Relaxed structures: Fm-3m Pt(100) on Fm-3m LaSb(100)

13 cells of Pt(100) on 5 of LaSb(100), with [05-1] along [01-3]; the film is strained by +3.0% and +3.0% in the plane and −5.2% along its normal. The learned potential PET-MAD placed the film on the substrate, for up to three pairs of terminations. DFT then relaxed up to 6 Å on each side of the interface, with the rest of the substrate held and the rest of the film rigid, and the same atoms of each slab alone.

The interface (La20Pt78Sb20), relaxed in r2SCAN+rVV10:
118
Lattice="4.6235 9.2471 0 -9.2471 4.6235 0 0 0 34.56" pbc="T T F"
Sb -0.004 0.014 6.574
Sb -4.627 4.638 6.574
Sb -0.004 4.638 6.574
Sb -4.627 9.261 6.574
Sb -0.004 9.261 6.574
La -2.312 2.329 6.735
La -6.935 6.953 6.735
La -2.312 6.953 6.735
La 2.312 6.953 6.735
La -2.312 11.577 6.735
La 0.005 0.013 9.863
Sb -2.316 2.323 9.893
La -4.619 4.637 9.863
La 0.005 4.637 9.863
Sb -6.94 6.946 9.893
Sb -2.316 6.946 9.893
Sb 2.307 6.946 9.893
La -4.619 9.26 9.863
La 0.005 9.26 9.863
Sb -2.316 11.57 9.893
La -2.309 11.569 13.034
Sb -9.198 4.629 13.093
Sb -4.625 4.588 13.093
Sb 0.002 4.634 13.091
Sb -4.617 9.303 13.093
Sb -0.044 9.261 13.093
La -2.287 2.286 13.16
La -2.344 6.923 13.161
La -6.897 6.967 13.16
La 2.293 6.981 13.161
La -4.522 4.332 16.331
La -8.941 4.724 16.332
La -0.29 9.159 16.331
La -4.711 9.554 16.332
Sb -2.229 2.016 16.438
La 0.004 4.63 16.372
Sb -2.608 6.869 16.442
Sb -6.627 7.019 16.437
Sb 2.242 7.243 16.439
Sb -2.303 11.565 17.099
Pt -2.51 3.385 18.644
Pt -6.442 4.408 18.644
Pt 2.533 5.874 18.645
Pt -7.991 6.731 18.645
Pt -1.232 7.15 18.644
Pt -2.784 9.472 18.642
Pt -0.21 11.083 18.643
Pt -4.393 12.048 18.644
Pt -1.147 0.713 18.666
Pt -3.907 5.786 18.666
Pt -5.318 8.094 18.665
Pt 1.168 8.549 18.665
Pt 0.012 4.629 18.998
Pt -0.561 2.609 20.65
Pt -4.447 3.801 20.614
Pt -8.408 4.795 20.615
Pt -2.009 5.201 20.649
Pt -5.894 6.176 20.614
Pt 0.583 6.651 20.649
Pt -3.331 7.706 20.613
Pt 3.087 7.971 20.614
Pt -7.215 8.681 20.65
Pt -0.817 9.087 20.614
Pt -4.778 10.081 20.614
Pt 1.557 10.534 20.613
Pt -2.301 11.564 20.575
Pt -1.077 0.711 22.5
Pt -2.494 3.203 22.498
Pt -6.414 4.257 22.488
Pt 0.011 4.629 22.467
Pt -3.906 5.716 22.5
Pt 2.515 6.055 22.498
Pt -7.81 6.748 22.499
Pt -1.415 7.133 22.498
Pt -5.318 8.165 22.501
Pt 1.098 8.547 22.501
Pt -2.811 9.625 22.488
Pt -0.361 11.054 22.489
Pt -4.24 12.074 22.488
Pt -0.522 2.673 24.332
Pt -4.434 3.74 24.332
Pt 1.967 4.095 24.332
Pt -8.347 4.807 24.332
Pt -1.945 5.162 24.332
Pt -5.857 6.229 24.332
Pt 0.545 6.585 24.332
Pt -3.368 7.652 24.332
Pt 3.034 8.008 24.332
Pt -0.878 9.075 24.332
Pt -4.79 10.142 24.332
Pt 1.612 10.497 24.332
Pt -2.301 11.564 24.332
Pt -1.054 0.717 26.195
Pt -2.476 3.206 26.195
Pt -6.388 4.273 26.195
Pt 0.013 4.629 26.195
Pt -3.899 5.696 26.195
Pt 2.503 6.051 26.195
Pt -7.811 6.763 26.195
Pt -1.409 7.119 26.195
Pt -5.322 8.185 26.195
Pt 1.08 8.541 26.195
Pt -2.832 9.608 26.195
Pt -0.342 11.031 26.195
Pt -4.255 12.098 26.195
Pt -0.521 2.674 28.009
Pt -4.433 3.741 28.009
Pt 1.969 4.097 28.009
Pt -8.345 4.808 28.009
Pt -1.943 5.164 28.009
Pt -5.856 6.231 28.009
Pt 0.546 6.586 28.009
Pt -3.366 7.653 28.009
Pt 3.036 8.009 28.009
Pt -0.876 9.076 28.009
Pt -4.788 10.143 28.009
Pt 1.613 10.499 28.009
Pt -2.299 11.566 28.009

The strained slab of Fm-3m Pt(100) alone (Pt78), relaxed in r2SCAN+rVV10:
78
Lattice="4.6235 9.2471 0 -9.2471 4.6235 0 0 0 22.4" pbc="T T F"
Pt -1.05 0.713 6.631
Pt -2.473 3.203 6.631
Pt -6.385 4.27 6.631
Pt 0.017 4.626 6.631
Pt -3.896 5.694 6.631
Pt 2.508 6.048 6.631
Pt -7.807 6.759 6.631
Pt -1.405 7.116 6.631
Pt -5.317 8.182 6.631
Pt 1.085 8.539 6.631
Pt -2.828 9.605 6.631
Pt -0.339 11.028 6.631
Pt -4.25 12.094 6.631
Pt -0.517 2.669 8.44
Pt -4.429 3.737 8.441
Pt 1.973 4.092 8.44
Pt -8.341 4.803 8.441
Pt -1.939 5.159 8.44
Pt -5.852 6.226 8.441
Pt 0.551 6.582 8.44
Pt -3.362 7.649 8.441
Pt 3.04 8.004 8.441
Pt -0.872 9.072 8.441
Pt -4.784 10.138 8.441
Pt 1.617 10.494 8.441
Pt -2.295 11.561 8.442
Pt -1.051 0.713 10.283
Pt -2.473 3.203 10.283
Pt -6.385 4.27 10.283
Pt 0.016 4.625 10.283
Pt -3.896 5.692 10.283
Pt 2.506 6.048 10.283
Pt -7.808 6.76 10.283
Pt -1.406 7.115 10.283
Pt -5.319 8.182 10.283
Pt 1.084 8.537 10.283
Pt -2.829 9.604 10.283
Pt -0.339 11.027 10.283
Pt -4.252 12.094 10.283
Pt -0.517 2.669 12.132
Pt -4.429 3.736 12.132
Pt 1.973 4.092 12.132
Pt -8.341 4.803 12.132
Pt -1.94 5.159 12.132
Pt -5.852 6.226 12.132
Pt 0.55 6.581 12.132
Pt -3.362 7.649 12.132
Pt 3.04 8.004 12.132
Pt -0.873 9.071 12.132
Pt -4.785 10.138 12.132
Pt 1.617 10.494 12.132
Pt -2.295 11.561 12.132
Pt -1.048 0.713 13.994
Pt -2.471 3.203 13.994
Pt -6.383 4.27 13.994
Pt 0.018 4.625 13.994
Pt -3.894 5.692 13.994
Pt 2.508 6.048 13.994
Pt -7.806 6.759 13.994
Pt -1.404 7.115 13.994
Pt -5.316 8.182 13.994
Pt 1.085 8.538 13.994
Pt -2.827 9.605 13.994
Pt -0.337 11.027 13.994
Pt -4.249 12.094 13.994
Pt -0.515 2.671 15.808
Pt -4.428 3.738 15.808
Pt 1.974 4.093 15.808
Pt -8.34 4.805 15.808
Pt -1.938 5.16 15.808
Pt -5.85 6.227 15.808
Pt 0.552 6.583 15.808
Pt -3.361 7.65 15.808
Pt 3.041 8.006 15.808
Pt -0.871 9.073 15.808
Pt -4.783 10.14 15.808
Pt 1.619 10.495 15.808
Pt -2.294 11.562 15.808
